Relaxed crystal structures

Ag2HfTiO5 (I4/mmm), relaxed in r2SCAN:
{"group": "I4/mmm", "cell": {"a": 5.46, "c": 16.128}, "sites": [["Ag", "4c", 0, 0.5, 0], ["Ag", "4d", 0, 0.5, 0.25], ["Hf", "4e", 0, 0, 0.131], ["Ti", "4e", 0, 0, 0.3689], ["O", "4e", 0, 0, 0.2532], ["O", "16m", 0.242, 0.242, 0.3929]]}

Ag2HfTiO5 (Cmcm), relaxed in r2SCAN:
{"group": "Cmcm", "cell": {"a": 16.116, "b": 5.301, "c": 12.814}, "sites": [["Ag", "4a", 0, 0, 0], ["Ti", "8e", 0.2037, 0, 0], ["Hf", "8e", 0.3969, 0, 0], ["O", "8f", 0, 0.4006, 0.0911], ["O", "16h", 0.2013, 0.3231, 0.0748], ["O", "16h", 0.3777, 0.3325, 0.087], ["Ag", "4c", 0, 0.3762, 0.25], ["Ag", "8g", 0.3862, 0.3484, 0.25]]}

Ag2HfTiO5 (P1), relaxed in r2SCAN:
{"group": "P1", "cell": {"a": 6.558, "b": 3.082, "c": 6.442, "alpha": 83.33, "beta": 91.67, "gamma": 77.42}, "sites": [["Hf", "1a", 0.205, 0.132, 0.073], ["Ti", "1a", 0.77, 0.8724, 0.9383], ["O", "1a", 0.8676, 0.2829, 0.1121], ["O", "1a", 0.1075, 0.7234, 0.8832], ["O", "1a", 0.2341, 0.5632, 0.2984], ["O", "1a", 0.745, 0.432, 0.7289], ["O", "1a", 0.5047, -0.0143, 0.0039], ["Ag", "1a", 0.491, 0.4981, 0.5137], ["Ag", "1a", -0.0143, 0.4952, 0.5107]]}

Ag2HfTiO5 (P-1), relaxed in r2SCAN:
{"group": "P-1", "cell": {"a": 6.615, "b": 6.146, "c": 6.434, "alpha": 83.46, "beta": 94.9, "gamma": 104.26}, "sites": [["Hf", "2i", 0.2246, 0.1752, 0.0725], ["Ti", "2i", 0.2117, 0.6701, 0.0609], ["O", "2i", 0.8829, 0.0909, 0.1122], ["O", "2i", 0.8793, 0.5707, 0.1151], ["O", "2i", 0.2436, 0.4145, 0.2852], ["O", "2i", 0.2437, 0.8955, 0.2857], ["O", "2i", 0.5183, 0.2542, -0.0044], ["Ag", "1h", 0.5, 0.5, 0.5], ["Ag", "1f", 0.5, 0, 0.5], ["Ag", "2i", -0.0048, 0.2574, 0.4961]]}

Ag2HfTiO5 (Cmm2), relaxed in r2SCAN:
{"group": "Cmm2", "cell": {"a": 6.658, "b": 36.343, "c": 6.149}, "sites": [["Hf", "2a", 0, 0, 0.25], ["Ti", "2a", 0, 0, 0.7818], ["Ti", "2b", 0, 0.5, 0.0092], ["Hf", "2b", 0, 0.5, 0.5102], ["O", "4d", 0.3064, 0, 0.246], ["O", "4d", 0.3007, 0, 0.7717], ["O", "4e", 0, 0.0363, 0.994], ["O", "4e", 0, 0.0351, 0.52], ["Hf", "4e", 0, 0.0995, 0.0112], ["Ti", "4e", 0, 0.0845, 0.5082], ["Ti", "4e", 0, 0.4062, 0.2511], ["Hf", "4e", 0, 0.407, 0.756], ["O", "8f", 0.194, 0.0931, 0.2784], ["O", "8f", 0.189, 0.0956, 0.738], ["O", "4e", 0, 0.4446, 0.0174], ["O", "4e", 0, 0.4433, 0.501], ["O", "4e", 0, 0.3738, 0.027], ["O", "4e", 0, 0.3693, 0.4944], ["O", "4e", 0, 0.1522, 0.0165], ["Ag", "8f", 0.2442, 0.1873, -0.0009], ["O", "4e", 0, 0.2803, -0.0099], ["Ag", "8f", 0.2664, 0.172, 0.4912], ["O", "4e", 0, 0.2034, 0.4923], ["Ag", "4e", 0, 0.2435, 0.2492], ["Ag", "4e", 0, 0.2428, 0.7368]]}

Ag2HfTiO5 (P1), relaxed in r2SCAN:
{"group": "P1", "cell": {"a": 6.656, "b": 6.168, "c": 23.953, "alpha": 92.47, "beta": 93.02, "gamma": 90.02}, "sites": [["Hf", "1a", 0, 0, 0.4243], ["Ti", "1a", -0.0037, 0.4925, 0.4062], ["Ti", "1a", 0.4994, 0.2389, 0.4222], ["Hf", "1a", 0.4993, 0.7425, 0.4217], ["O", "1a", 0.1945, 0.2668, 0.4188], ["O", "1a", 0.8032, 0.2664, 0.4191], ["O", "1a", 0.189, 0.7248, 0.423], ["O", "1a", 0.8102, 0.7251, 0.4232], ["O", "1a", 0.4883, -0.0067, 0.3633], ["O", "1a", 0.4891, 0.4784, 0.3658], ["O", "1a", 0.5085, 0.0217, 0.4711], ["O", "1a", 0.5092, 0.4866, 0.4775], ["O", "1a", 0.018, 0.0346, 0.5058], ["Hf", "1a", -0.0286, 0.2168, 0.2746], ["Ti", "1a", -0.0285, 0.7309, 0.2751], ["Ti", "1a", 0.4726, -0.0326, 0.2811], ["Hf", "1a", 0.4729, 0.4738, 0.282], ["O", "1a", 0.2806, 0.2086, 0.2758], ["O", "1a", 0.6626, 0.2085, 0.2758], ["O", "1a", 0.2744, 0.735, 0.2805], ["O", "1a", 0.6706, 0.7351, 0.2804], ["O", "1a", -0.0177, 0.9716, 0.3321], ["O", "1a", -0.0183, 0.4887, 0.3313], ["O", "1a", -0.0385, 0.9458, 0.2225], ["O", "1a", -0.0381, 0.482, 0.2234], ["Hf", "1a", 0.4461, 0.202, 0.1417], ["Ti", "1a", 0.4458, 0.6877, 0.1406], ["Ti", "1a", -0.0556, 0.4502, 0.1334], ["Hf", "1a", -0.0555, -0.055, 0.1342], ["O", "1a", 0.1371, 0.2104, 0.1403], ["O", "1a", 0.7547, 0.2107, 0.1405], ["O", "1a", 0.1439, 0.6852, 0.1355], ["O", "1a", 0.7461, 0.6847, 0.1357], ["O", "1a", 0.4351, 0.4472, 0.0839], ["O", "1a", 0.4364, 0.9315, 0.0849], ["O", "1a", 0.4557, 0.474, 0.1935], ["O", "1a", 0.4557, 0.9379, 0.1932], ["Hf", "1a", 0.4131, 0.4201, 0.9926], ["Ti", "1a", 0.4208, -0.0732, 0.0098], ["Ti", "1a", -0.0853, 0.1658, 0.991], ["Hf", "1a", -0.0836, 0.6694, 0.9956], ["O", "1a", 0.2243, 0.1512, 0.9967], ["O", "1a", 0.612, 0.154, 0.9961], ["O", "1a", 0.2274, 0.6938, 0.9944], ["O", "1a", 0.6064, 0.6917, 0.9933], ["O", "1a", -0.0712, 0.4246, 0.0535], ["O", "1a", -0.0736, -0.0593, 0.0502], ["O", "1a", -0.0877, 0.394, 0.9442], ["O", "1a", -0.0909, -0.0712, 0.9404], ["O", "1a", 0.3908, 0.4062, 0.9095], ["Ag", "1a", 0.264, -0.0413, 0.5579], ["Ag", "1a", 0.7919, 0.9613, 0.5581], ["O", "1a", 0.5365, -0.1379, 0.5976], ["Ag", "1a", 0.5323, 0.1181, 0.6559], ["Ag", "1a", 0.5291, 0.6196, 0.6535], ["O", "1a", 0.5176, 0.3812, 0.7111], ["Ag", "1a", 0.2622, 0.4504, 0.7552], ["Ag", "1a", 0.7774, 0.4461, 0.7599], ["O", "1a", 0.0333, 0.509, 0.8091], ["Ag", "1a", 0.059, 0.2084, 0.8589], ["Ag", "1a", 0.9835, 0.7647, 0.8657], ["Ag", "1a", 0.2862, 0.4622, 0.5406], ["Ag", "1a", 0.7552, 0.4648, 0.5405], ["O", "1a", 0.0293, 0.4664, 0.5894], ["Ag", "1a", 1.036, 0.2275, 0.6486], ["Ag", "1a", 0.039, 0.7212, 0.6492], ["O", "1a", 0.0442, -0.0153, 0.707], ["Ag", "1a", 0.3012, -0.0571, 0.7584], ["Ag", "1a", 0.8125, 0.9549, 0.7609], ["O", "1a", 0.5668, -0.1037, 0.8082], ["Ag", "1a", 0.4907, 0.1565, 0.8593], ["Ag", "1a", 0.4835, 0.645, 0.8577]]}

Ag2HfTiO5 (Cmm2), relaxed in r2SCAN:
{"group": "Cmm2", "cell": {"a": 6.716, "b": 35.795, "c": 6.171}, "sites": [["Hf", "2a", 0, 0, 0.25], ["Hf", "2a", 0, 0, 0.773], ["Hf", "2b", 0, 0.5, 0.0135], ["Hf", "2b", 0, 0.5, 0.5099], ["O", "4d", 0.3014, 0, 0.262], ["O", "4d", 0.303, 0, 0.7614], ["O", "4e", 0, 0.0387, 0.0109], ["O", "4e", 0, 0.0377, 0.5118], ["Ti", "4e", 0, 0.1, 0.0199], ["Ti", "4e", 0, 0.0879, 0.5126], ["Ti", "4e", 0, 0.4035, 0.2487], ["Hf", "4e", 0, 0.4045, 0.7565], ["O", "8f", 0.1901, 0.0964, 0.2716], ["O", "8f", 0.1866, 0.0968, 0.7479], ["O", "4e", 0, 0.4414, 0.0211], ["O", "4e", 0, 0.4414, 0.502], ["O", "4e", 0, 0.37, 0.028], ["O", "4e", 0, 0.3663, 0.4973], ["O", "4e", 0, 0.1489, 0.0113], ["Ag", "8f", 0.2417, 0.1855, -0.0095], ["O", "4e", 0, 0.2818, 0.9771], ["Ag", "8f", 0.2645, 0.1738, 0.4868], ["O", "4e", 0, 0.2048, 0.479], ["Ag", "4e", 0, 0.2443, 0.2323], ["Ag", "4e", 0, 0.2435, 0.7279]]}

Ag2HfTiO5 (P-1), relaxed in r2SCAN:
{"group": "P-1", "cell": {"a": 5.2, "b": 5.374, "c": 34.856, "alpha": 91.75, "beta": 83.79, "gamma": 89.85}, "sites": [["Hf", "2i", 0.0186, 0.1723, 0.0402], ["Hf", "2i", 0.4228, 0.6716, 0.04], ["Hf", "2i", 0.8696, 0.6957, 0.1042], ["Hf", "2i", 0.4794, 0.1927, 0.1049], ["Ti", "2i", -0.0192, 0.0101, 0.1812], ["Ti", "2i", 0.29, 0.5309, 0.1809], ["Ti", "2i", 0.736, 0.3586, 0.2429], ["Ti", "2i", 0.4629, 0.8589, 0.2532], ["O", "2i", 0.3199, 0.3422, 0.0094], ["O", "2i", 0.1656, 0.8421, 0.0095], ["O", "2i", 0.7074, 0.4156, 0.0652], ["O", "2i", 0.6965, 0.9155, 0.0643], ["O", "2i", 0.1797, 0.4521, 0.0796], ["O", "2i", 0.2038, 0.9507, 0.08], ["O", "2i", 0.5534, 0.5341, 0.1357], ["O", "2i", 0.7493, 0.0308, 0.1345], ["O", "2i", 0.2176, 0.2141, 0.1532], ["O", "2i", 0.0508, 0.6998, 0.1532], ["O", "2i", 0.1909, 0.8389, 0.2129], ["O", "2i", 0.0658, 0.3367, 0.2196], ["O", "2i", 0.6675, 1.0574, 0.2125], ["O", "2i", 0.5559, 0.5615, 0.2134], ["O", "2i", 0.5937, 0.1469, 0.2814], ["O", "2i", 0.6683, 0.637, 0.2783], ["Ag", "2i", -0.045, 0.5836, 0.3207], ["O", "2i", 0.1942, 0.854, 0.2914], ["Ag", "2i", 0.4238, 0.3884, 0.3324], ["Ag", "2i", -0.0073, 0.0858, 0.331], ["O", "2i", 0.7757, 0.3284, 0.3699], ["Ag", "2i", 0.5646, 1.0261, 0.3937], ["Ag", "2i", 1.0647, 0.5142, 0.3969], ["O", "2i", 0.3249, 0.7545, 0.4199], ["Ag", "2i", 0.5432, 0.503, 0.4476], ["Ag", "2i", 0.0451, 0.0012, 0.4464], ["O", "2i", 0.7679, 0.2461, 0.4737], ["Ag", "1f", 0.5, 0, 0.5], ["Ag", "1g", 0, 0.5, 0.5]]}

Ag2HfTiO5 (P1), relaxed in r2SCAN:
{"group": "P1", "cell": {"a": 5.241, "b": 5.276, "c": 35.27, "alpha": 86.59, "beta": 90.39, "gamma": 90.25}, "sites": [["Hf", "1a", 0.049, 0.15, 0.0394], ["Hf", "1a", 0.4563, 0.6501, 0.0394], ["Hf", "1a", 0.9543, 0.8537, 0.9602], ["Hf", "1a", 0.5457, 0.353, 0.9604], ["Hf", "1a", 0.9541, 0.6349, 0.1028], ["Hf", "1a", 0.5579, 0.1344, 0.1029], ["Hf", "1a", 0.0458, 0.368, 0.8971], ["Hf", "1a", 0.4475, 0.8679, 0.8965], ["Ti", "1a", 0.101, 0.9074, 0.1774], ["Ti", "1a", 0.4277, 0.4112, 0.1775], ["Ti", "1a", 0.9294, 0.0931, 0.8222], ["Ti", "1a", 0.5773, 0.5964, 0.8218], ["Ti", "1a", 0.9296, 0.1601, 0.2472], ["Ti", "1a", 0.5977, 0.6623, 0.2469], ["Ti", "1a", 0.4579, 0.2227, 0.2978], ["Ti", "1a", 0.0485, 0.5288, 0.7708], ["O", "1a", 0.3397, 0.3269, 0.0098], ["O", "1a", 0.1641, 0.8269, 0.0098], ["O", "1a", 0.6635, 0.6766, 0.9899], ["O", "1a", 0.8393, 0.1768, 0.9898], ["O", "1a", 0.7618, 0.3842, 0.0638], ["O", "1a", 0.7462, 0.8848, 0.0641], ["O", "1a", 0.2408, 0.6188, 0.9355], ["O", "1a", 0.2573, 0.1188, 0.9359], ["O", "1a", 0.2431, 0.4024, 0.0782], ["O", "1a", 0.2647, 0.9021, 0.0784], ["O", "1a", 0.757, 0.6021, 0.9212], ["O", "1a", 0.7369, 0.1003, 0.9215], ["O", "1a", 0.6528, 0.463, 0.1329], ["O", "1a", 0.856, 0.9608, 0.1344], ["O", "1a", 0.3403, 0.5423, 0.865], ["O", "1a", 0.1389, 0.0363, 0.8676], ["O", "1a", 0.3467, 0.1099, 0.15], ["O", "1a", 0.1566, 0.6028, 0.151], ["O", "1a", 0.6383, 0.9028, 0.8471], ["O", "1a", 0.8247, 0.389, 0.8507], ["O", "1a", 0.3804, 0.7246, 0.2053], ["O", "1a", 0.1737, 0.2182, 0.2097], ["O", "1a", 0.8808, 0.8548, 0.2191], ["O", "1a", 0.6796, 0.3642, 0.2143], ["O", "1a", 0.6437, -0.0419, 0.2757], ["O", "1a", 0.7867, 0.4153, 0.2808], ["O", "1a", 0.1511, 0.0631, 0.2879], ["O", "1a", 0.3309, 0.5291, 0.2775], ["O", "1a", 0.4863, 0.2109, 0.3497], ["O", "1a", 0.8701, 0.7972, 0.7921], ["O", "1a", 0.7347, 0.3364, 0.7858], ["O", "1a", 0.3578, 0.6917, 0.7822], ["O", "1a", 0.1961, 0.2306, 0.7936], ["O", "1a", 0.0387, 0.5366, 0.7188], ["O", "1a", 1.0059, 0.6707, 0.4016], ["O", "1a", 0.5122, 0.1532, 0.4547], ["O", "1a", 0.0127, 0.6339, 0.508], ["O", "1a", 0.5141, 0.1122, 0.5605], ["O", "1a", 0.0152, 0.5923, 0.6139], ["O", "1a", 0.5201, 0.0734, 0.6668], ["Ag", "1a", 0.0255, 0.6839, 0.3164], ["Ag", "1a", 0.4904, 0.0663, 0.7526], ["Ag", "1a", 0.744, 0.4379, 0.3761], ["Ag", "1a", 0.2553, 0.9397, 0.3771], ["Ag", "1a", 0.7592, 0.912, 0.4283], ["Ag", "1a", 0.257, 0.4118, 0.4286], ["Ag", "1a", 0.7624, 0.3932, 0.4814], ["Ag", "1a", 0.2625, 0.8929, 0.4812], ["Ag", "1a", 0.7635, 0.873, 0.5343], ["Ag", "1a", 0.2635, 0.3731, 0.5343], ["Ag", "1a", 0.7645, 0.3524, 0.5872], ["Ag", "1a", 0.2646, 0.8528, 0.5873], ["Ag", "1a", 0.7673, 0.8323, 0.6403], ["Ag", "1a", 0.2688, 0.3325, 0.64], ["Ag", "1a", 0.7804, 0.3073, 0.6926], ["Ag", "1a", 0.2724, 0.8055, 0.6918]]}

HfTiO4 (I41md), no spin, relaxed in r2SCAN:
{"group": "I4_1md", "cell": {"a": 6.678, "c": 6.177}, "sites": [["Hf", "4a", 0, 0, 0], ["Ti", "4a", 0, 0, 0.4995], ["O", "8b", 0, 0.1923, 0.2643], ["O", "8b", 0, 0.1966, 0.7376]]}

HfTiO4 (P21/c), no spin, relaxed in r2SCAN:
{"group": "P2_1/c", "cell": {"a": 19.772, "b": 5.231, "c": 5.328, "beta": 93.11}, "sites": [["Hf", "4e", 0.0704, 0.0478, 0.178], ["Hf", "4e", 0.1834, 0.9458, 0.7095], ["Ti", "4e", 0.3164, 0.0918, 0.0419], ["Ti", "4e", 0.4385, 0.9009, 0.3558], ["O", "4e", 0.017, 0.3323, 0.3383], ["O", "4e", 0.114, 0.7572, 0.4286], ["O", "4e", 0.1397, 0.2387, 0.4611], ["O", "4e", 0.2384, 0.65, 0.5568], ["O", "4e", 0.2678, 0.342, 0.2205], ["O", "4e", 0.3717, 0.3449, 0.8706], ["O", "4e", 0.3836, 0.8416, 0.0355], ["O", "4e", 0.4882, 0.6299, 0.185]]}

Ag2HfTiO5 (P1), relaxed in r2SCAN:
{"group": "P1", "cell": {"a": 5.268, "b": 5.372, "c": 8.582, "alpha": 90.65, "beta": 88.32, "gamma": 89.5}, "sites": [["Hf", "1a", 0.95, 0.16, 0], ["Hf", "1a", 0.5261, 0.6659, 0.0042], ["O", "1a", 0.6566, 0.9744, 0.1335], ["O", "1a", 0.7577, 0.4278, 0.1371], ["O", "1a", 0.1629, 0.1094, 0.1965], ["O", "1a", 0.3394, 0.5759, 0.2177], ["Ti", "1a", 0.4649, 0.2459, 0.2443], ["O", "1a", 0.5289, 0.1809, 0.4494], ["Ag", "1a", -0.0423, 0.7515, 0.2964], ["O", "1a", 0.2395, 0.4193, 0.9157], ["O", "1a", 0.7645, 0.4214, 0.8482], ["O", "1a", 0.243, 0.8936, 0.9023], ["O", "1a", 0.7766, 0.8906, 0.854], ["Ti", "1a", 0.0341, 0.6491, 0.7993], ["O", "1a", 0.1174, 0.6309, 0.595], ["Ag", "1a", 0.4512, 0.1367, 0.7098], ["Ag", "1a", 0.8515, 0.3808, 0.5102], ["Ag", "1a", 0.4686, 0.7544, 0.4523]]}

Ag4HfTiO6 (P1), no spin, relaxed in r2SCAN:
{"group": "P1", "cell": {"a": 5.252, "b": 5.367, "c": 11.942, "alpha": 87.92, "beta": 93.05, "gamma": 89.5}, "sites": [["Hf", "1a", 0.95, 0.16, 0], ["Hf", "1a", 0.5255, 0.6734, 0.0043], ["O", "1a", 0.6765, 0.9677, 0.0951], ["O", "1a", 0.7761, 0.4226, 0.096], ["O", "1a", 0.1892, 0.0941, 0.1399], ["O", "1a", 0.3693, 0.5661, 0.158], ["Ti", "1a", 0.4969, 0.2329, 0.1746], ["O", "1a", 0.5838, 0.151, 0.3209], ["Ag", "1a", 0.0002, 0.7279, 0.2199], ["O", "1a", 0.2253, 0.4299, 0.943], ["O", "1a", 0.7407, 0.4349, 0.8873], ["O", "1a", 0.2291, 0.9045, 0.9268], ["O", "1a", 0.7562, 0.9039, 0.8922], ["Ti", "1a", 0.0097, 0.6633, 0.8565], ["O", "1a", 0.0958, 0.6242, 0.713], ["Ag", "1a", 0.4357, 0.198, 0.7855], ["Ag", "1a", 0.9162, 0.3307, 0.3747], ["Ag", "1a", 0.5376, 0.729, 0.3283], ["O", "1a", 1.2124, 0.5616, 0.4289], ["Ag", "1a", 0.945, 0.8044, 0.4918], ["Ag", "1a", 0.4279, 0.2789, 0.516], ["O", "1a", 0.7006, 0.014, 0.5855], ["Ag", "1a", 0.9355, 0.2987, 0.6462], ["Ag", "1a", 0.4127, 0.7912, 0.6448]]}

Ag2HfTiO5 (P1), relaxed in r2SCAN:
{"group": "P1", "cell": {"a": 5.222, "b": 5.326, "c": 34.699, "alpha": 92.48, "beta": 86.16, "gamma": 89.59}, "sites": [["Hf", "1a", 0.048, 0.164, 0.0397], ["Hf", "1a", 0.4546, 0.6625, 0.0401], ["Hf", "1a", 0.9939, 0.8126, 0.9598], ["Hf", "1a", 0.5799, 0.3123, 0.959], ["Hf", "1a", 0.9185, 0.6909, 0.1046], ["Hf", "1a", 0.5252, 0.1912, 0.1043], ["Hf", "1a", 0.4014, 0.4495, 0.3966], ["Hf", "1a", 0.7944, 0.9483, 0.3972], ["Ti", "1a", 0.0308, 1.019, 0.1802], ["Ti", "1a", 0.3494, 0.5179, 0.1806], ["Ti", "1a", 0.8162, 0.3215, 0.2509], ["Ti", "1a", 0.5048, 0.8231, 0.2504], ["Ti", "1a", 0.2905, 0.1243, 0.3212], ["Ti", "1a", -0.0266, 0.6263, 0.3205], ["Ti", "1a", -0.1287, 0.4667, 0.4465], ["Ti", "1a", 0.5214, 0.7924, 0.9094], ["O", "1a", 0.2914, 0.5666, 0.9345], ["O", "1a", 0.3116, 0.044, 0.9376], ["O", "1a", 0.7823, 0.5476, 0.9181], ["O", "1a", 0.7844, 0.0258, 0.9207], ["O", "1a", 0.3482, 0.3244, 0.0095], ["O", "1a", 0.177, 0.8214, 0.0101], ["O", "1a", 0.6874, 0.6519, 0.9894], ["O", "1a", 0.8569, 0.1524, 0.9897], ["O", "1a", 0.7472, 0.4133, 0.0648], ["O", "1a", 0.7324, 0.913, 0.0648], ["O", "1a", 0.2228, 0.4438, 0.0795], ["O", "1a", 0.2447, 0.9438, 0.0795], ["O", "1a", 0.6095, 0.5354, 0.136], ["O", "1a", 0.8076, 0.0359, 0.1359], ["O", "1a", 0.2923, 0.1995, 0.1524], ["O", "1a", 0.1083, 0.6978, 0.1528], ["O", "1a", 0.2796, 0.8481, 0.2107], ["O", "1a", 0.0778, 0.347, 0.2115], ["O", "1a", 0.7699, 1.0046, 0.2198], ["O", "1a", 0.5774, 0.5035, 0.2199], ["O", "1a", 0.7438, 0.6416, 0.2813], ["O", "1a", 0.5501, 0.1402, 0.2814], ["O", "1a", 0.0396, 0.2953, 0.2907], ["O", "1a", 0.2427, 0.798, 0.2896], ["O", "1a", 0.0275, 0.9442, 0.3489], ["O", "1a", 0.2217, 0.4504, 0.3476], ["O", "1a", 0.716, 0.604, 0.3655], ["O", "1a", 0.5121, 0.1041, 0.3653], ["O", "1a", 0.0958, 0.6962, 0.4222], ["O", "1a", 0.0741, 0.2181, 0.4183], ["O", "1a", 0.6021, 0.7077, 0.4373], ["O", "1a", 0.6019, 0.2318, 0.4354], ["O", "1a", -0.0534, 0.4246, 0.4969], ["O", "1a", 0.5336, 0.8303, 0.5437], ["O", "1a", -0.0027, 0.3323, 0.5983], ["O", "1a", 0.4536, 0.8668, 0.6509], ["O", "1a", 0.9368, 0.3904, 0.7051], ["O", "1a", 0.3911, 0.9268, 0.7577], ["O", "1a", 0.8554, 0.4294, 0.8123], ["O", "1a", 0.4429, 0.8342, 0.8591], ["Ag", "1a", 0.2762, 0.9909, 0.4689], ["Ag", "1a", 0.1058, 0.2692, 0.8872], ["Ag", "1a", 0.2508, 0.6052, 0.5212], ["Ag", "1a", 0.7662, 0.1051, 0.5185], ["Ag", "1a", 0.2629, 0.0875, 0.5692], ["Ag", "1a", 0.7499, 0.5838, 0.5738], ["Ag", "1a", 0.2268, 0.5995, 0.6244], ["Ag", "1a", 0.7282, 0.0977, 0.6247], ["Ag", "1a", 0.1951, 0.1286, 0.678], ["Ag", "1a", 0.6951, 0.6287, 0.6781], ["Ag", "1a", 0.1626, 0.6585, 0.7317], ["Ag", "1a", 0.6613, 0.1606, 0.7314], ["Ag", "1a", 0.1258, 0.1717, 0.7868], ["Ag", "1a", 0.6392, 0.676, 0.7822], ["Ag", "1a", 0.1384, 0.6539, 0.8349], ["Ag", "1a", 0.6218, 0.1554, 0.8376]]}

Ag2HfTiO5 (P-1), relaxed in r2SCAN:
{"group": "P-1", "cell": {"a": 7.153, "b": 7.752, "c": 9.163, "alpha": 83.39, "beta": 73.75, "gamma": 83.72}, "sites": [["Ag", "2i", 0.0542, 0.1645, 0.0446], ["Ag", "2i", 0.1978, 0.0775, 0.7114], ["Ag", "2i", 0.3087, 0.4172, 0.7929], ["Ag", "2i", 0.4425, 0.3249, 0.4617], ["Hf", "2i", 0.0561, 0.6905, 0.55], ["Hf", "2i", 0.2018, 0.5709, 0.1891], ["Ti", "2i", 0.3062, 0.9387, 0.2937], ["Ti", "2i", 0.4559, 0.8217, 0.9466], ["O", "2i", 0.0526, 0.5518, 0.7554], ["O", "2i", 0.0654, 0.7857, 0.3204], ["O", "2i", 0.1304, 0.1152, 0.3655], ["O", "2i", 0.187, 0.4675, 0.4234], ["O", "2i", 0.2139, 0.7138, 0.9861], ["O", "2i", 0.309, 0.8131, 0.4881], ["O", "2i", 0.3189, 0.0293, 0.0724], ["O", "2i", 0.3798, 0.3654, 0.1156], ["O", "2i", 0.436, 0.7256, 0.1732], ["O", "2i", 0.4581, 0.9484, 0.7526]]}

Ag2Hf2O5 (P-1), no spin, relaxed in r2SCAN:
{"group": "P-1", "cell": {"a": 6.824, "b": 3.197, "c": 6.437, "alpha": 82.73, "beta": 95.21, "gamma": 104.83}, "sites": [["Ag", "1f", 0.5, 0, 0.5], ["Ag", "1g", 0, 0.5, 0.5], ["Hf", "2i", 0.2172, 0.3483, 0.0716], ["O", "1e", 0.5, 0.5, 0], ["O", "2i", 0.1166, 0.8409, 0.8856], ["O", "2i", 0.2446, 0.8067, 0.293]]}

Ag2Hf2O5 (C2/m), no spin, relaxed in r2SCAN:
{"group": "C2/m", "cell": {"a": 12.76, "b": 3.227, "c": 6.472, "beta": 102.1}, "sites": [["Ag", "4i", 0.3525, 0, 0.6002], ["Hf", "4i", 0.132, 0, 0.8917], ["O", "2a", 0, 0, 0], ["O", "4i", 0.3032, 0, 0.8931], ["O", "4i", 0.3981, 0, 0.3066]]}

Ag2Ti2O5 (C2/m), no spin, relaxed in r2SCAN:
{"group": "C2/m", "cell": {"a": 11.999, "b": 2.985, "c": 6.392, "beta": 102.97}, "sites": [["Ag", "4i", 0.3589, 0, 0.5946], ["Ti", "4i", 0.132, 0, 0.9028], ["O", "2a", 0, 0, 0], ["O", "4i", 0.3015, 0, 0.8871], ["O", "4i", 0.404, 0, 0.291]]}
